Relaxed surfaces of K2ZnSnTe4 (I-42m)

Miller indices refer to the conventional cell with roughly a = 8.7 Å, c = 7.1 Å. A slab's termination, or an adsorbate's site, needn't be the most stable one. Unless it was free, the lattice is the bulk crystal's, which may come from another functional.

A (110) slab (6 K, 3 Sn, 12 Te and 3 Zn atoms), relaxed in r2SCAN:
24
Lattice="7.1078 0 0 3.5057 6.1831 0 0 0 33.9848" pbc="T T F"
K 8.006 4.655 8.16
Te 4.432 4.701 8.727
Zn 0.008 0.003 10.839
Te 8.001 2.541 10.831
Sn 5.279 3.093 10.834
Te 4.44 0.465 10.894
Te 4.367 4.676 12.914
K 2.643 1.543 13.921
K 7.946 4.625 13.92
Te 6.177 1.577 14.912
Zn 5.303 3.084 16.992
Te 2.628 3.543 16.992
Te 6.221 5.638 16.992
Sn 10.607 6.177 16.992
Te 6.177 1.577 19.073
K 2.643 1.543 20.064
K 7.946 4.625 20.065
Te 4.367 4.676 21.071
Zn 0.008 0.003 23.146
Te 4.44 0.465 23.091
Te 8.001 2.541 23.154
Sn 5.279 3.093 23.151
Te 4.432 4.701 25.258
K 8.006 4.655 25.825

A (110) slab (6 K, 3 Sn, 12 Te and 3 Zn atoms), relaxed in r2SCAN with the first 8 atoms held:
24
Lattice="7.1078 0 0 3.5057 6.1831 0 0 0 31.9041" pbc="T T F"
Te 6.184 1.586 13.922
K 2.653 1.546 14.912
K 7.96 4.637 14.912
Te 4.383 4.678 15.902
Zn 0 0 17.982
Te 4.433 0.458 17.982
Te 8.029 2.553 17.982
Sn 5.307 3.092 17.982
Te 4.616 4.277 8.113
K 2.346 1.45 9.035
K 8.195 4.858 9.035
Te 5.878 2.111 9.502
Sn 7.094 0.023 11.733
Zn 5.263 3.167 11.935
Te 2.592 3.535 11.991
Te 6.26 5.672 11.991
Te 4.387 4.67 20.072
K 2.619 1.53 21.037
K 7.991 4.66 21.037
Te 6.178 1.597 22.064
Zn 5.034 3.559 23.336
Te 2.557 3.577 24.081
Te 6.241 5.723 24.081
Sn 7.075 0.057 24.307

A (100) slab (6 K, 3 Sn, 12 Te and 3 Zn atoms), relaxed in r2SCAN:
24
Lattice="7.1559 0 0 0 8.6855 0 0 0 27.1881" pbc="T T F"
Te 1.742 1.5 7.734
Te 5.414 7.185 7.734
Zn 0 0 9.146
Sn 3.578 0 9.142
K 0 4.343 9.399
K 3.578 4.343 9.376
Te 5.401 1.475 10.647
Te 1.755 7.211 10.647
Te 1.838 2.853 12.144
Te 5.318 5.833 12.144
K 0 0 13.594
K 3.578 0 13.594
Sn 0 4.343 13.594
Zn 3.578 4.343 13.594
Te 5.318 2.853 15.045
Te 1.838 5.833 15.045
Te 1.755 1.475 16.542
Te 5.401 7.211 16.542
K 0 4.343 17.789
K 3.578 4.343 17.813
Zn 0 0 18.042
Sn 3.578 0 18.046
Te 5.414 1.5 19.454
Te 1.742 7.185 19.454

A (211) slab (6 K, 3 Sn, 12 Te and 3 Zn atoms), relaxed in r2SCAN with the first 8 atoms held:
24
Lattice="7.1078 0 0 1.7046 11.1238 0 0 0 24.0945" pbc="T T F"
Zn 0 0 11.194
K 0.852 5.562 11.194
Te 4.433 0.382 11.447
Te 4.383 5.049 12.042
Te 2.582 8.72 12.097
Te 0.921 2.129 12.603
Sn 5.307 2.578 12.901
K 6.159 8.14 12.901
K 4.798 0.162 7.812
Te 2.6 6.324 8.048
Te 6.18 3.368 8.536
Zn 5.138 5.623 8.457
Te 2.714 11.003 8.699
Te 6.259 7.98 9.174
K 2.67 2.971 9.44
Sn 3.564 8.474 9.424
K 4.488 10.859 14.547
Zn 3.626 5.164 14.591
Te 0.914 5.644 14.779
Sn 2.126 8.031 15.23
Te 4.4 2.766 15.553
Te 8.035 10.367 15.654
Te 4.608 7.291 15.974
K 0.73 2.544 16.235

A (301) slab (8 K, 4 Sn, 16 Te and 4 Zn atoms), relaxed in r2SCAN with the first 12 atoms held:
32
Lattice="8.6855 0 0 4.3428 11.5791 0 0 0 26.3393" pbc="T T F"
Te 1.471 1.063 11.815
Te 7.214 8.8 11.771
K 4.343 6.634 12.481
Zn 8.686 6.634 12.481
Te 5.814 0.625 13.148
Te 7.214 4.467 13.192
K 4.343 9.95 13.823
Sn 8.686 9.95 13.823
Te 2.871 3.855 14.455
Te 10.157 7.697 14.499
Zn 4.343 1.688 15.165
K 8.686 1.688 15.165
Te 6.022 10.66 7.787
K 8.848 7.698 8.393
Te 5.831 5.993 8.927
Te 7.217 2.241 9.008
Sn 5.208 8.543 9.249
Zn 8.708 0.164 9.734
K 8.757 11.525 9.937
Te 11.622 9.465 10.437
Te 10.234 5.509 10.534
Sn 8.654 3.315 11.126
K 4.396 3.332 11.25
Te 5.867 7.177 15.798
Te 7.153 11.085 15.79
Sn 4.379 4.931 16.544
K 8.673 5.149 16.511
Te 5.793 2.663 17.206
Zn 3.907 8.308 17.243
Te 11.98 10.709 17.231
K 9.086 9.173 17.953
Te 2.836 6.221 18.458
